Computed properties of Cu4CoSn2S7 (C2)

This crystal was built from Cu4MnSi2S7 (C2; itself a constructed crystal) by replacing Mn by Co, then replacing Si by Sn.

How was it computed?
The geometry is from r2SCAN (our DFT code, 500 eV cutoff) under symmetry constraints. Values from the hybrid HSE06 (our DFT code) and PBEsol (our DFT code) follow a separate relaxation.

Computing times, on virtual CPUs of a shared AMD EPYC server
Method | k-points | One run
r2SCAN (our DFT code) | 6×6×3 | 4 min on 4 CPUs
PBEsol (our DFT code) | 6×6×3 | 2.2 min on 2 CPUs
MS1 (VASP) | 6×6×3 | not given
r2SCAN+rVV10 (our DFT code) | 6×6×3 | 3.8 min on 2 CPUs
r2SCANh (VASP) | 3×3×2 | not given
HSE06 (our DFT code) | 3×3×2 | 4.5 min on 2 CPUs
PBEsol+DMFT (w2dynamics) | 8×8×4 | not given
One run is the wall time to compute the 14-atom cell from scratch, at fixed geometry with those k-points, plus any analysis of its bands, orbitals and charges, which differs between methods. Semilocal runs correct the energies, forces and stresses of HSE06 (our DFT code) for a coarse k-mesh, and a single run's time leaves them out. DMFT's k-points and times are for primitive cells, which can have fewer atoms, and one run covers its bands and all the iterations of its loop.

The formation energy's elemental references include the S8 molecule. The HSE06 k-mesh is coarse, which can put its gap about 0.05 eV off. Bulk Cu4CoSn2S7 was computed with parallel spins. At its relaxed geometry under PBEsol, the lower of two antiparallel starts ends about 45 meV per magnetic atom lower, so the moment, gap and stability given are not the ground state's.

Where are the atoms?
Monoclinic, C2 (No. 5), with a = 12.040 Å, b = 5.397 Å, c = 8.542 Å, β = 98.2°
Sn 4c (0.4242, 0.016, 0.277)
S 2b (0, 0.235, 1/2), 4c (0.0791, 0.770, 0.209), 4c (0.3533, 0.738, 0.060), 4c (0.2778, 0.267, 0.361)
Co 2a (0, 0.005, 0)
Cu 4c (0.3547, 0.499, 0.572), 4c (0.2134, 0.503, 0.143)

Co has 4 S at 2.28 Å; Cu has 4 S at 2.28 to 2.32 Å; Sn has 4 S at 2.41 to 2.51 Å.

What does the calculation predict?
Property | r2SCAN | HSE06 | PBEsol
Band gap (eV) | 0.21 | 1.15 | 0.00
Formation energy (eV/atom) | −0.471 | −0.529 | −0.361
Spin moment per atom (μB) | 0.21 | 0.21 | 0.21
Volume per atom (Å³) | 19.62 | 20.14 | 19.02
Bulk modulus (GPa) | 77 | n/a | 81
Harmonic-mean electron mass (m_e) | n/a | 0.170 | n/a

The r2SCAN gap is so narrow that the bands may be crossed or inverted. Dynamical mean-field theory (PBEsol+DMFT in w2dynamics; U = 7.3 eV and J = 0.88 eV on Co d; a static U of 3 eV on S p) describes the paramagnet at 600 K. Such results depend on U and J, and a gap is typically 0.6 eV off. The paramagnet is an insulator, whose states are 11% Co d just below the gap and 1% just above. It has a gap of about 0.5 eV and unscreened d moments of up to 2.8 μB.

What is known of its stability?
At 0 K, PBEsol finds no imaginary vibration at the zone centre.